Relaxed structures: P213 RuSi(110) on P3221 SiO2(01-11)

2 cells of RuSi(110) on 2 of SiO2(01-11), with [001] along [2-1-10]; the film is strained by +3.7% and +2.9% in the plane and −2.5% along its normal. The learned potential PET-MAD placed the film on the substrate, for up to three pairs of terminations. DFT then relaxed up to 6 Å on each side of the interface, with the rest of the substrate held and the rest of the film rigid, and the same atoms of each slab alone.

The strained slab of P213 RuSi(110) alone (56 Ru and 56 Si atoms), relaxed in r2SCAN+rVV10:
112
Lattice="4.874 0 0 0 13.6808 0 0 0 35.84" pbc="T T F"
Si 2.274 4.73 6.917
Si 2.274 11.57 6.917
Ru 4.609 3.96 7.469
Ru 4.609 10.801 7.469
Si 3.266 1.94 7.566
Si 3.266 8.78 7.566
Ru 0.868 1.391 8.2
Ru 0.868 8.232 8.2
Ru 3.242 6.48 8.282
Ru 3.242 13.32 8.282
Si 0.712 5.885 8.773
Si 0.712 12.726 8.773
Ru 2.155 3.833 9.056
Ru 2.155 10.674 9.056
Si 4.799 3.064 9.597
Si 4.799 9.905 9.597
Si 2.371 1.29 10.02
Si 2.371 8.13 10.02
Ru 4.611 0.421 10.637
Si 3.152 5.356 10.618
Ru 4.611 7.261 10.637
Si 3.152 12.196 10.618
Ru 0.932 4.69 11.443
Ru 0.932 11.531 11.443
Ru 3.375 3.007 11.471
Ru 3.375 9.847 11.471
Ru 2.166 0.418 12.224
Si 0.743 2.375 12.246
Ru 2.166 7.259 12.224
Si 0.743 9.216 12.246
Si 4.833 6.389 12.831
Si 4.833 13.229 12.831
Si 2.397 4.73 13.281
Si 2.397 11.57 13.281
Si 3.177 1.901 13.863
Ru 4.604 3.857 13.887
Si 3.177 8.741 13.863
Ru 4.604 10.697 13.887
Ru 0.936 1.261 14.654
Ru 3.375 6.436 14.698
Ru 0.936 8.101 14.654
Ru 3.375 13.276 14.698
Ru 2.166 3.838 15.466
Si 0.743 5.795 15.488
Ru 2.166 10.679 15.466
Si 0.743 12.636 15.488
Si 4.833 2.969 16.072
Si 4.833 9.809 16.072
Si 2.397 1.309 16.523
Si 2.397 8.15 16.523
Ru 4.604 0.437 17.129
Si 3.177 5.321 17.105
Ru 4.604 7.277 17.129
Si 3.177 12.161 17.105
Ru 3.375 3.015 17.94
Ru 0.936 4.681 17.896
Ru 3.375 9.856 17.94
Ru 0.936 11.521 17.896
Ru 2.166 0.418 18.707
Si 0.743 2.375 18.729
Ru 2.166 7.259 18.707
Si 0.743 9.216 18.729
Si 4.833 6.389 19.314
Si 4.833 13.229 19.314
Si 2.397 4.73 19.765
Si 2.397 11.57 19.765
Si 3.177 1.901 20.346
Si 3.177 8.741 20.346
Ru 4.604 3.857 20.37
Ru 4.604 10.697 20.37
Ru 0.936 1.261 21.137
Ru 0.936 8.101 21.137
Ru 3.375 6.436 21.182
Ru 3.375 13.276 21.182
Ru 2.166 3.838 21.949
Ru 2.166 10.679 21.949
Si 0.743 5.795 21.971
Si 0.743 12.636 21.971
Si 4.833 2.969 22.556
Si 4.833 9.809 22.556
Si 2.397 1.309 23.006
Si 2.397 8.15 23.006
Ru 4.604 0.437 23.612
Si 3.177 5.321 23.588
Ru 4.604 7.277 23.612
Si 3.177 12.161 23.588
Ru 3.369 3.001 24.408
Ru 0.931 4.685 24.355
Ru 3.369 9.842 24.408
Ru 0.931 11.525 24.355
Ru 2.182 0.421 25.193
Si 0.715 2.328 25.218
Ru 2.182 7.261 25.193
Si 0.715 9.168 25.218
Si 4.777 6.43 25.797
Si 4.777 13.27 25.797
Si 2.377 4.605 26.217
Si 2.377 11.445 26.217
Ru 4.616 3.909 26.775
Ru 4.616 10.749 26.775
Si 3.149 1.794 27.042
Si 3.149 8.634 27.042
Ru 0.788 1.232 27.538
Ru 0.788 8.072 27.538
Ru 3.287 6.282 27.646
Ru 3.287 13.122 27.646
Si 0.852 5.723 28.171
Si 0.852 12.563 28.171
Ru 2.221 3.667 28.362
Ru 2.221 10.507 28.362
Si 4.713 3.005 28.901
Si 4.713 9.845 28.901
